Relaxed surfaces of Sc6Pd16Ge7 (Fm-3m)

Miller indices refer to the conventional cell with roughly a = 12.2 Å. A slab's termination, or an adsorbate's site, needn't be the most stable one. Unless it was free, the lattice is the bulk crystal's, which may come from another functional.

A (110) slab (21 Ge, 48 Pd and 18 Sc atoms), relaxed in r2SCAN with the first 29 atoms held:
87
Lattice="8.7369 0 0 0 12.3559 0 0 0 26.4482" pbc="T T F"
Pd 4.368 4.19 11.818
Pd 4.368 8.166 11.818
Sc 1.899 0 12.16
Sc 6.838 0 12.16
Pd 0 4.726 12.314
Pd 0 7.629 12.314
Ge 2.184 3.089 12.445
Ge 6.553 3.089 12.445
Ge 2.184 9.267 12.445
Ge 6.553 9.267 12.445
Pd 4.368 1.451 12.577
Pd 4.368 10.904 12.577
Sc 2.469 6.178 12.731
Sc 6.268 6.178 12.731
Pd 0 1.988 13.073
Pd 0 10.368 13.073
Ge 0 0 14.63
Ge 4.368 0 14.63
Pd 2.316 1.451 14.63
Pd 6.421 1.451 14.63
Sc 4.368 3.492 14.63
Pd 1.557 4.19 14.63
Pd 7.18 4.19 14.63
Ge 0 6.178 14.63
Pd 1.557 8.166 14.63
Pd 7.18 8.166 14.63
Sc 4.368 8.864 14.63
Pd 2.316 10.904 14.63
Pd 6.421 10.904 14.63
Pd 0 1.643 7.723
Pd 0 10.713 7.723
Pd 4.368 1.466 8.012
Ge 2.167 3.05 8.034
Ge 6.57 3.05 8.034
Sc 2.388 6.178 7.999
Sc 6.349 6.178 7.999
Ge 2.167 9.306 8.034
Ge 6.57 9.306 8.034
Pd 4.368 10.89 8.012
Pd 0 4.486 8.202
Pd 0 7.869 8.202
Sc 2.062 0 8.395
Sc 6.675 0 8.395
Pd 4.368 4.233 8.603
Pd 4.368 8.122 8.603
Ge 0 6.178 10.098
Ge 4.368 0 10.253
Pd 2.819 2.015 10.283
Pd 5.918 2.015 10.283
Sc 0 2.606 10.259
Pd 2.054 4.72 10.261
Pd 6.683 4.72 10.261
Ge 4.368 6.178 10.265
Pd 2.054 7.636 10.261
Pd 6.683 7.636 10.261
Sc 0 9.75 10.259
Pd 2.819 10.34 10.283
Pd 5.918 10.34 10.283
Pd 0 2 16.205
Pd 0 10.356 16.205
Sc 2.502 6.178 16.503
Sc 6.235 6.178 16.503
Pd 4.368 1.426 16.678
Pd 4.368 10.93 16.678
Ge 2.196 3.11 16.812
Ge 6.541 3.11 16.812
Ge 2.196 9.246 16.812
Ge 6.541 9.246 16.812
Pd 0 4.768 16.928
Pd 0 7.588 16.928
Sc 1.9 0 17.148
Sc 6.837 0 17.148
Pd 4.368 4.141 17.466
Pd 4.368 8.215 17.466
Pd 2.722 1.962 18.928
Pd 6.015 1.962 18.928
Sc 0 2.799 18.858
Pd 2.075 4.786 18.874
Pd 6.662 4.786 18.874
Pd 2.075 7.57 18.874
Pd 6.662 7.57 18.874
Sc 0 9.557 18.858
Pd 2.722 10.394 18.928
Pd 6.015 10.394 18.928
Ge 4.368 0 18.954
Ge 4.368 6.178 18.956
Ge 0 6.178 19.148

A (111) slab (14 Ge, 32 Pd and 12 Sc atoms), relaxed in r2SCAN with the first 22 atoms held:
58
Lattice="8.7369 0 0 -4.3685 7.5664 0 0 0 27.9892" pbc="T T F"
Pd 2.053 1.185 11.729
Pd 6.684 1.185 11.729
Pd 4.368 5.196 11.729
Pd 0 5.044 12.444
Ge 0 0 12.567
Ge 4.368 0 12.567
Ge -2.184 3.783 12.567
Ge 2.184 3.783 12.567
Pd 4.368 2.522 12.691
Pd 0 2.37 13.406
Pd -2.316 6.381 13.406
Pd 2.316 6.381 13.406
Sc 2.469 1.426 14.584
Sc 6.268 1.426 14.584
Sc 4.368 4.715 14.584
Pd -1.557 4.145 14.987
Pd 1.557 4.145 14.987
Pd 0 6.842 14.987
Pd 0 0 15.082
Ge 0 2.522 16.134
Ge -2.184 6.305 16.134
Ge 2.184 6.305 16.134
Sc -1.988 3.896 7.687
Sc 1.988 3.896 7.687
Sc 0 7.34 7.687
Pd 0 2.062 7.936
Pd -2.583 6.535 7.936
Pd 2.583 6.535 7.936
Pd 4.368 2.522 7.974
Ge 2.19 1.264 8.934
Ge 6.547 1.264 8.934
Ge 4.368 5.038 8.934
Pd 0 0 9.972
Pd 4.368 0.751 10.197
Pd 2.834 3.408 10.197
Pd 5.903 3.408 10.197
Sc 0 2.859 10.538
Sc -1.892 6.137 10.538
Sc 1.892 6.137 10.538
Pd 0 5.044 17.227
Pd 1.555 0.898 17.29
Pd 7.182 0.898 17.29
Pd 4.368 5.77 17.29
Sc 4.368 0.314 17.648
Sc 2.456 3.626 17.648
Sc 6.281 3.626 17.648
Pd 0 2.648 18.869
Pd -2.075 6.243 18.869
Pd 2.075 6.243 18.869
Pd 4.368 2.522 19.461
Ge 2.186 1.262 19.718
Ge 6.551 1.262 19.718
Ge 4.368 5.043 19.718
Pd 0 0 19.777
Ge 0 5.044 19.78
Pd -2.124 3.818 20.256
Pd 2.124 3.818 20.256
Pd 0 7.497 20.256

A (331) slab (28 Ge, 64 Pd and 24 Sc atoms), relaxed in r2SCAN with the first 43 atoms held:
116
Lattice="8.7369 0 0 4.3685 19.0416 0 0 0 26.1402" pbc="T T F"
Pd 8.737 12.741 11
Pd 2.811 0.07 11.098
Pd 5.926 0.07 11.098
Pd 4.368 6.44 11.197
Sc 4.368 18.432 11.258
Pd 8.737 7.076 11.556
Sc 2.469 8.584 11.628
Sc 6.268 8.584 11.628
Pd 6.421 16.446 11.727
Pd 11.053 16.446 11.727
Ge 2.184 5.512 12.06
Ge 6.553 5.512 12.06
Ge 4.368 15.033 12.06
Ge 8.737 15.033 12.06
Pd 6.421 13.62 12.393
Pd 11.053 13.62 12.393
Sc 1.899 2.44 12.491
Sc 6.838 2.44 12.491
Pd 4.368 3.948 12.563
Pd 8.737 4.584 12.923
Sc 4.368 11.634 12.861
Pd 7.18 10.955 13.021
Pd 10.294 10.955 13.021
Pd 8.737 17.325 13.119
Pd 4.368 1.123 13.229
Ge 8.737 9.02 13.477
Ge 6.553 18.541 13.477
Ge 10.921 18.541 13.477
Pd 4.368 16.917 13.725
Pd 8.737 0.714 13.835
Pd 7.18 7.085 13.933
Pd 10.294 7.085 13.933
Pd 8.737 13.455 14.031
Sc 4.368 6.406 14.093
Pd 4.368 14.091 14.391
Sc 6.838 15.599 14.463
Sc 10.636 15.599 14.463
Pd 2.316 4.419 14.561
Pd 6.421 4.419 14.561
Ge 4.368 3.007 14.894
Ge 8.737 3.007 14.894
Ge 6.553 12.527 14.894
Ge 10.921 12.527 14.894
Pd 8.737 2.872 7.806
Pd 8.737 5.67 7.794
Ge 2.189 4.383 7.878
Ge 6.549 4.384 7.877
Ge 4.37 13.94 8
Pd 4.369 2.848 8.182
Pd 4.369 5.639 8.199
Pd 6.025 12.091 8.371
Pd 11.449 12.093 8.371
Pd 4.37 18.751 8.526
Sc 8.737 11.381 8.607
Pd 4.369 0.036 8.772
Sc 2.038 1.498 8.855
Sc 6.701 1.499 8.857
Pd 6.698 9.379 9.02
Pd 10.777 9.38 9.021
Ge 8.738 7.916 9.05
Ge 4.37 7.984 9.202
Ge 6.52 17.517 9.221
Ge 10.957 17.518 9.222
Pd 2.077 6.591 9.524
Pd 6.661 6.591 9.523
Pd 4.369 16.002 9.57
Sc 6.818 14.458 9.676
Sc 10.657 14.458 9.675
Pd 8.738 16.563 10.016
Sc 8.738 4.506 10.08
Pd 2.806 3.936 10.249
Pd 5.931 3.937 10.248
Pd 4.369 10.314 10.188
Pd 4.369 13.188 10.47
Ge 4.369 1.991 10.654
Ge 6.517 11.497 10.683
Ge 10.957 11.497 10.683
Pd 8.737 9.847 10.907
Pd 2.288 1.627 15.238
Pd 6.449 1.626 15.237
Sc 2.497 9.466 15.295
Sc 6.24 9.466 15.295
Pd 8.737 10.932 15.385
Sc 8.737 18.636 15.672
Pd 4.369 11.667 15.752
Pd 5.898 18.036 15.806
Pd 11.576 18.036 15.806
Pd 8.737 5.324 15.931
Pd 8.736 8.181 16.039
Ge 2.198 6.564 16.28
Ge 6.538 6.563 16.279
Ge 4.368 16.012 16.352
Pd 4.368 4.84 16.633
Pd 4.368 7.684 16.738
Sc 8.736 13.326 16.827
Pd 6.082 14.2 16.777
Pd 11.39 14.201 16.777
Pd 8.736 1.514 16.964
Pd 4.368 1.97 17.235
Sc 1.92 3.607 17.243
Sc 6.817 3.607 17.243
Pd 6.656 11.391 17.266
Pd 10.818 11.391 17.266
Ge 4.368 10.041 17.68
Ge 2.212 0.576 17.751
Ge 6.524 0.575 17.751
Pd 2.073 8.689 17.912
Pd 6.663 8.69 17.912
Ge 8.737 10.101 17.856
Sc 6.766 16.627 17.878
Sc 10.708 16.628 17.879
Pd 4.369 17.98 18.095
Sc 8.736 6.684 18.32
Pd 8.736 18.396 18.356
Pd 2.655 5.912 18.568
Pd 6.081 5.912 18.568

A (100) slab (14 Ge, 32 Pd and 12 Sc atoms), relaxed in r2SCAN with the first 25 atoms held:
58
Lattice="8.7369 0 0 0 8.7369 0 0 0 26.5579" pbc="T T F"
Ge 0 0 10.942
Ge 4.368 0 10.942
Sc 2.469 2.469 10.942
Sc 6.268 2.469 10.942
Ge 0 4.368 10.942
Sc 2.469 6.268 10.942
Sc 6.268 6.268 10.942
Pd 2.053 0 12.394
Pd 6.684 0 12.394
Pd 0 2.053 12.394
Pd 0 6.684 12.394
Pd 4.368 1.557 12.93
Pd 1.557 4.368 12.93
Pd 7.18 4.368 12.93
Pd 4.368 7.18 12.93
Sc 4.368 4.368 13.628
Ge 2.184 2.184 14.031
Ge 6.553 2.184 14.031
Ge 2.184 6.553 14.031
Ge 6.553 6.553 14.031
Sc 0 0 14.434
Pd 2.811 0 15.132
Pd 5.926 0 15.132
Pd 0 2.811 15.132
Pd 0 5.926 15.132
Sc 0 0 7.681
Ge 2.172 2.172 7.951
Ge 6.565 2.172 7.951
Ge 2.172 6.565 7.951
Ge 6.565 6.565 7.951
Sc 4.368 4.368 8.534
Pd 4.368 1.537 8.9
Pd 1.537 4.368 8.9
Pd 7.199 4.368 8.9
Pd 4.368 7.199 8.9
Pd 2.065 0 9.465
Pd 6.671 0 9.465
Pd 0 2.065 9.465
Pd 0 6.671 9.465
Pd 4.368 2.36 15.62
Pd 2.36 4.368 15.62
Pd 6.377 4.368 15.62
Pd 4.368 6.377 15.62
Sc 1.928 1.928 17.034
Sc 6.808 1.928 17.034
Sc 1.928 6.808 17.034
Sc 6.808 6.808 17.034
Ge 4.368 0 17.292
Ge 0 4.368 17.292
Ge 4.368 4.368 17.335
Pd 4.368 2.148 18.501
Pd 2.148 4.368 18.501
Pd 6.588 4.368 18.501
Pd 4.368 6.588 18.501
Pd 2.068 0 18.761
Pd 6.669 0 18.761
Pd 0 2.068 18.761
Pd 0 6.669 18.761
